Relaxed structures: Pm-3n Nb3Ge(100) on Pm-3n Nb3Sn(100)

1 cell of Nb3Ge(100) on 1 of Nb3Sn(100), with [010] along [010]; the film is strained by +3.1% and +3.1% in the plane and −1.9% along its normal. The learned potential PET-MAD placed the film on the substrate, for up to three pairs of terminations. DFT then relaxed up to 6 Å on each side of the interface, with the rest of the substrate held and the rest of the film rigid, and the same atoms of each slab alone.

The interface (5 Ge, 30 Nb and 5 Sn atoms), relaxed in r2SCAN+rVV10:
40
Lattice="5.2912 0 0 0 5.2912 0 0 0 38.4" pbc="T T F"
Sn 2.641 2.638 6.971
Nb 1.244 5.28 7.27
Nb 4.038 5.284 7.279
Nb 5.286 2.642 8.299
Nb 2.644 1.316 9.67
Nb 2.643 3.971 9.665
Sn 0 5.288 9.814
Nb 5.288 2.642 11.022
Nb 1.323 0 12.356
Nb 3.968 0 12.356
Sn 2.646 2.646 12.356
Nb 0 2.646 13.656
Sn 5.29 0 15.015
Nb 2.645 1.317 14.993
Nb 2.644 3.975 14.993
Nb 5.288 2.646 16.344
Sn 2.642 2.647 17.609
Nb 1.319 0.002 17.678
Nb 3.965 0.002 17.676
Nb 5.287 2.65 18.947
Ge 5.283 0.004 20.193
Nb 2.64 1.289 20.237
Nb 2.639 4.009 20.235
Nb 5.283 2.649 21.477
Nb 1.34 0.005 22.722
Nb 3.938 0.005 22.725
Ge 2.639 2.651 22.734
Nb 5.286 2.65 24.003
Ge 5.288 0.006 25.244
Nb 2.645 1.314 25.241
Nb 2.634 3.984 25.243
Nb 5.285 2.649 26.513
Ge 2.639 2.647 27.682
Nb 1.343 0.002 27.787
Nb 3.939 0.001 27.789
Nb 5.288 2.651 29.104
Nb 2.646 1.371 30.19
Nb 2.646 3.929 30.191
Ge 5.288 0.004 30.275
Nb 5.288 2.645 31.454

The slab of Pm-3n Nb3Sn(100) alone (15 Nb and 5 Sn atoms), relaxed in r2SCAN+rVV10:
20
Lattice="5.2912 0 0 0 5.2912 0 0 0 25.6" pbc="T T F"
Sn 2.641 2.638 6.882
Nb 1.244 5.28 7.181
Nb 4.038 5.284 7.19
Nb 5.286 2.642 8.21
Nb 2.644 1.316 9.582
Nb 2.643 3.971 9.576
Sn 0 5.288 9.725
Nb 5.288 2.642 10.933
Nb 1.323 0 12.267
Nb 3.968 0 12.267
Sn 2.646 2.646 12.267
Nb 0 2.647 13.561
Sn 0 0.002 14.855
Nb 2.646 1.325 14.942
Nb 2.646 3.969 14.943
Nb 0 2.647 16.288
Nb 1.275 0.003 17.451
Nb 4.017 0.003 17.452
Sn 2.646 2.648 17.669
Nb 0 2.666 18.725

The strained slab of Pm-3n Nb3Ge(100) alone (5 Ge and 15 Nb atoms), relaxed in r2SCAN+rVV10:
20
Lattice="5.2912 0 0 0 5.2912 0 0 0 25.6" pbc="T T F"
Ge 5.288 0.008 7.21
Nb 2.642 1.417 7.269
Nb 2.641 3.892 7.269
Nb 5.286 2.652 8.196
Nb 1.323 0.008 9.646
Nb 3.953 0.007 9.643
Ge 2.638 2.653 9.719
Nb 5.283 2.653 10.88
Ge 5.285 0.008 12.15
Nb 2.643 1.316 12.146
Nb 2.632 3.986 12.149
Nb 5.282 2.651 13.419
Ge 2.637 2.649 14.588
Nb 1.341 0.004 14.693
Nb 3.936 0.003 14.695
Nb 5.286 2.653 16.01
Nb 2.644 1.373 17.095
Nb 2.644 3.931 17.097
Ge 5.286 0.006 17.181
Nb 5.286 2.647 18.36

The interface (5 Ge, 30 Nb and 5 Sn atoms), relaxed in r2SCAN+rVV10:
40
Lattice="5.2912 0 0 0 5.2912 0 0 0 38.4" pbc="T T F"
Nb 5.271 2.636 7.089
Sn 5.289 5.283 8.074
Nb 2.644 3.886 8.347
Nb 2.642 1.393 8.359
Nb 0.001 2.639 9.525
Nb 3.969 5.29 10.85
Nb 1.323 5.288 10.851
Sn 2.648 2.644 10.967
Nb 0 2.646 12.219
Sn 0 0 13.542
Nb 2.646 1.323 13.542
Nb 2.646 3.968 13.542
Nb 5.291 2.647 14.848
Nb 1.321 0.002 16.182
Nb 3.967 0.003 16.179
Sn 2.644 2.648 16.199
Nb 5.29 2.652 17.509
Sn 5.287 0.007 18.798
Nb 2.642 1.326 18.861
Nb 2.641 3.978 18.859
Nb 5.287 2.652 20.146
Nb 1.354 0.009 21.422
Nb 3.929 0.009 21.422
Ge 2.642 2.655 21.375
Nb 5.287 2.656 22.667
Ge 5.287 0.01 23.915
Nb 2.642 1.308 23.905
Nb 2.641 4.003 23.904
Nb 5.286 2.656 25.184
Nb 1.331 0.012 26.429
Nb 3.951 0.009 26.428
Ge 2.639 2.657 26.427
Nb 5.284 2.656 27.712
Ge 5.285 0.009 28.857
Nb 2.64 1.322 28.946
Nb 2.639 3.99 28.948
Nb 0 2.662 30.371
Nb 1.259 0.009 31.286
Nb 4.025 0.01 31.285
Ge 2.644 2.66 31.339

The slab of Pm-3n Nb3Sn(100) alone (15 Nb and 5 Sn atoms), relaxed in r2SCAN+rVV10:
20
Lattice="5.2912 0 0 0 5.2912 0 0 0 25.6" pbc="T T F"
Nb 5.271 2.636 6.876
Sn 5.289 5.283 7.862
Nb 2.642 1.393 8.147
Nb 2.644 3.886 8.134
Nb 0.001 2.639 9.313
Nb 1.323 5.288 10.639
Nb 3.969 5.29 10.638
Sn 2.648 2.644 10.755
Nb 0 2.646 12.007
Sn 0 0 13.329
Nb 2.646 1.323 13.329
Nb 2.646 3.968 13.329
Nb 0 2.646 14.653
Sn 2.645 2.644 15.893
Nb 1.317 0 16.002
Nb 3.972 0 15.998
Nb 5.29 2.645 17.398
Nb 2.641 1.364 18.441
Nb 2.639 3.931 18.433
Sn 5.285 0 18.733

The strained slab of Pm-3n Nb3Ge(100) alone (5 Ge and 15 Nb atoms), relaxed in r2SCAN+rVV10:
20
Lattice="5.2912 0 0 0 5.2912 0 0 0 25.6" pbc="T T F"
Nb 5.286 2.659 7.266
Ge 2.641 2.66 8.383
Nb 1.292 0.014 8.512
Nb 3.991 0.013 8.511
Nb 5.287 2.659 9.621
Nb 2.642 1.312 10.911
Nb 2.642 4.004 10.912
Ge 5.287 0.012 10.978
Nb 5.287 2.657 12.213
Nb 1.332 0.013 13.445
Nb 3.952 0.01 13.444
Ge 2.64 2.658 13.443
Nb 5.285 2.657 14.729
Ge 5.286 0.01 15.873
Nb 2.641 1.323 15.963
Nb 2.64 3.991 15.965
Nb 0.001 2.663 17.387
Nb 1.26 0.01 18.303
Nb 4.026 0.011 18.301
Ge 2.646 2.661 18.355

The interface (5 Ge, 30 Nb and 5 Sn atoms), relaxed in r2SCAN+rVV10:
40
Lattice="5.2912 0 0 0 5.2912 0 0 0 38.4" pbc="T T F"
Sn 2.641 2.638 7.174
Nb 1.244 5.28 7.473
Nb 4.038 5.284 7.482
Nb 5.286 2.642 8.502
Nb 2.644 1.316 9.874
Nb 2.643 3.971 9.868
Sn 0 5.288 10.017
Nb 5.288 2.642 11.225
Nb 1.323 0 12.559
Nb 3.968 0 12.559
Sn 2.646 2.646 12.559
Nb 0.022 2.646 13.927
Sn 5.244 0.001 15.181
Nb 2.651 1.343 15.196
Nb 2.65 3.951 15.196
Nb 0.098 2.648 16.569
Nb 1.468 0.002 17.585
Sn 2.791 2.646 17.964
Nb 4.143 0.003 18.247
Nb 0.14 2.659 19.13
Nb 1.39 0.022 20.054
Nb 3.973 1.323 21.292
Nb 3.975 4.006 21.291
Ge 1.354 2.667 21.5
Nb 1.292 0.02 22.565
Ge 3.978 0.021 23.858
Nb 2.651 2.666 23.885
Nb 5.256 2.666 23.889
Nb 1.33 0.022 25.137
Nb 3.967 1.357 26.385
Ge 1.32 2.665 26.383
Nb 3.964 3.977 26.384
Nb 1.32 0.019 27.669
Ge 3.964 0.02 28.813
Nb 2.653 2.665 28.904
Nb 5.277 2.666 28.903
Nb 1.325 0.026 30.327
Nb 3.964 1.285 31.243
Nb 3.965 4.051 31.241
Ge 1.324 2.67 31.295
